Relaxed structures from a DFT study of Zn on Mo's site in Mo (Im-3m)

They can include metastable forms and reference structures, such as a clean host or a free molecule. Learned potentials proposed many of the starting structures, and made any amorphous part.

A periodic cell (Mo215Zn), relaxed in r2SCAN:
216
Lattice="-9.4532 9.4532 9.4532 9.4532 -9.4532 9.4532 9.4532 9.4532 -9.4532" pbc="T T T"
Mo 7.86 7.86 -7.86
Mo 6.302 6.302 -6.302
Mo 9.453 6.298 -6.298
Mo 6.298 9.453 -6.298
Mo 4.727 4.727 -4.727
Mo 7.879 4.73 -4.73
Mo 11.027 4.73 -4.73
Mo 4.73 7.879 -4.73
Mo 7.879 7.879 -4.723
Mo 4.73 11.027 -4.73
Mo 3.151 3.151 -3.151
Mo 9.453 3.15 -3.15
Mo 6.303 6.303 -3.154
Mo 9.453 6.303 -3.151
Mo 3.15 9.453 -3.15
Mo 6.303 9.453 -3.151
Mo 6.299 3.15 -3.15
Mo 12.608 3.15 -3.15
Mo 3.15 6.299 -3.15
Mo 3.15 12.608 -3.15
Mo 1.594 1.594 -1.594
Mo 4.73 1.574 -1.574
Mo 7.878 1.575 -1.575
Mo 11.029 1.575 -1.575
Mo 14.176 1.574 -1.574
Mo 1.574 4.73 -1.574
Mo 4.723 4.723 -1.574
Mo 7.877 4.727 -1.576
Mo 11.029 4.727 -1.576
Mo 1.575 7.878 -1.575
Mo 4.727 7.877 -1.576
Mo 7.878 7.878 -1.576
Mo 1.575 11.029 -1.575
Mo 4.727 11.029 -1.576
Mo 1.574 14.176 -1.574
Zn 0 0 0
Mo 3.103 0 0
Mo 6.287 0 0
Mo 9.453 0 0
Mo 12.619 0 0
Mo 15.803 0 0
Mo 0 3.103 0
Mo 3.155 3.155 0
Mo 6.302 3.15 0
Mo 9.453 3.151 0
Mo 12.604 3.15 0
Mo 0 6.287 0
Mo 3.15 6.302 0
Mo 6.303 6.303 0
Mo 9.453 6.302 0
Mo 0 9.453 0
Mo 3.151 9.453 0
Mo 6.302 9.453 0
Mo 0 12.619 0
Mo 3.15 12.604 0
Mo 0 15.803 0
Mo 1.594 -1.594 1.594
Mo 4.73 -1.574 1.574
Mo 7.878 -1.575 1.575
Mo 11.029 -1.575 1.575
Mo 14.176 -1.574 1.574
Mo -1.594 1.594 1.594
Mo 1.594 1.594 1.594
Mo 4.73 1.574 1.574
Mo 7.878 1.575 1.575
Mo 11.029 1.575 1.575
Mo 14.176 1.574 1.574
Mo -1.574 4.73 1.574
Mo 1.574 4.73 1.574
Mo 4.723 4.723 1.574
Mo 7.877 4.727 1.576
Mo 11.029 4.727 1.576
Mo -1.575 7.878 1.575
Mo 1.575 7.878 1.575
Mo 4.727 7.877 1.576
Mo 7.878 7.878 1.576
Mo -1.575 11.029 1.575
Mo 1.575 11.029 1.575
Mo 4.727 11.029 1.576
Mo -1.574 14.176 1.574
Mo 1.574 14.176 1.574
Mo 6.299 -3.15 3.15
Mo 12.608 -3.15 3.15
Mo 0 0 3.103
Mo 6.299 3.15 3.15
Mo 12.608 3.15 3.15
Mo -3.15 6.299 3.15
Mo 3.15 6.299 3.15
Mo -3.15 12.608 3.15
Mo 3.15 12.608 3.15
Mo 3.151 -3.151 3.151
Mo 9.453 -3.15 3.15
Mo 3.155 0 3.155
Mo 6.302 0 3.15
Mo 9.453 0 3.151
Mo 12.604 0 3.15
Mo -3.151 3.151 3.151
Mo 0 3.155 3.155
Mo 3.151 3.151 3.151
Mo 9.453 3.15 3.15
Mo 0 6.302 3.15
Mo 6.303 6.303 3.154
Mo 9.453 6.303 3.151
Mo -3.15 9.453 3.15
Mo 0 9.453 3.151
Mo 3.15 9.453 3.15
Mo 6.303 9.453 3.151
Mo 0 12.604 3.15
Mo 4.727 -4.727 4.727
Mo 7.879 -4.73 4.73
Mo 11.027 -4.73 4.73
Mo 1.574 -1.574 4.73
Mo 4.723 -1.574 4.723
Mo 7.877 -1.576 4.727
Mo 11.029 -1.576 4.727
Mo -1.574 1.574 4.73
Mo 1.574 1.574 4.73
Mo 4.723 1.574 4.723
Mo 7.877 1.576 4.727
Mo 11.029 1.576 4.727
Mo -4.727 4.727 4.727
Mo -1.574 4.723 4.723
Mo 1.574 4.723 4.723
Mo 4.727 4.727 4.727
Mo 7.879 4.73 4.73
Mo 11.027 4.73 4.73
Mo -4.73 7.879 4.73
Mo -1.576 7.877 4.727
Mo 1.576 7.877 4.727
Mo 4.73 7.879 4.73
Mo 7.879 7.879 4.723
Mo -4.73 11.027 4.73
Mo -1.576 11.029 4.727
Mo 1.576 11.029 4.727
Mo 4.73 11.027 4.73
Mo 6.302 -6.302 6.302
Mo 9.453 -6.298 6.298
Mo 6.303 -3.154 6.303
Mo 9.453 -3.151 6.303
Mo 3.15 -3.15 6.299
Mo 0 0 6.287
Mo 3.15 0 6.302
Mo 6.303 0 6.303
Mo 9.453 0 6.302
Mo -3.15 3.15 6.299
Mo 3.15 3.15 6.299
Mo 0 3.15 6.302
Mo 6.303 3.154 6.303
Mo 9.453 3.151 6.303
Mo -6.302 6.302 6.302
Mo -3.154 6.303 6.303
Mo 0 6.303 6.303
Mo 3.154 6.303 6.303
Mo 6.302 6.302 6.302
Mo 9.453 6.298 6.298
Mo -6.298 9.453 6.298
Mo -3.151 9.453 6.303
Mo 0 9.453 6.302
Mo 3.151 9.453 6.303
Mo 6.298 9.453 6.298
Mo 7.86 -7.86 7.86
Mo 4.73 -4.73 7.879
Mo 7.879 -4.723 7.879
Mo 1.575 -1.575 7.878
Mo 4.727 -1.576 7.877
Mo 7.878 -1.576 7.878
Mo -1.575 1.575 7.878
Mo 1.575 1.575 7.878
Mo 4.727 1.576 7.877
Mo 7.878 1.576 7.878
Mo -4.73 4.73 7.879
Mo -1.576 4.727 7.877
Mo 1.576 4.727 7.877
Mo 4.73 4.73 7.879
Mo 7.879 4.723 7.879
Mo -7.86 7.86 7.86
Mo -4.723 7.879 7.879
Mo -1.576 7.878 7.878
Mo 1.576 7.878 7.878
Mo 4.723 7.879 7.879
Mo 7.86 7.86 7.86
Mo 6.298 -6.298 9.453
Mo 3.15 -3.15 9.453
Mo 6.303 -3.151 9.453
Mo 0 0 9.453
Mo 3.151 0 9.453
Mo 6.302 0 9.453
Mo -3.15 3.15 9.453
Mo 0 3.151 9.453
Mo 3.15 3.15 9.453
Mo 6.303 3.151 9.453
Mo -6.298 6.298 9.453
Mo -3.151 6.303 9.453
Mo 0 6.302 9.453
Mo 3.151 6.303 9.453
Mo 6.298 6.298 9.453
Mo 4.73 -4.73 11.027
Mo 1.575 -1.575 11.029
Mo 4.727 -1.576 11.029
Mo -1.575 1.575 11.029
Mo 1.575 1.575 11.029
Mo 4.727 1.576 11.029
Mo -4.73 4.73 11.027
Mo -1.576 4.727 11.029
Mo 1.576 4.727 11.029
Mo 4.73 4.73 11.027
Mo 3.15 -3.15 12.608
Mo 0 0 12.619
Mo 3.15 0 12.604
Mo -3.15 3.15 12.608
Mo 3.15 3.15 12.608
Mo 0 3.15 12.604
Mo 1.574 -1.574 14.176
Mo -1.574 1.574 14.176
Mo 1.574 1.574 14.176
Mo 0 0 15.803
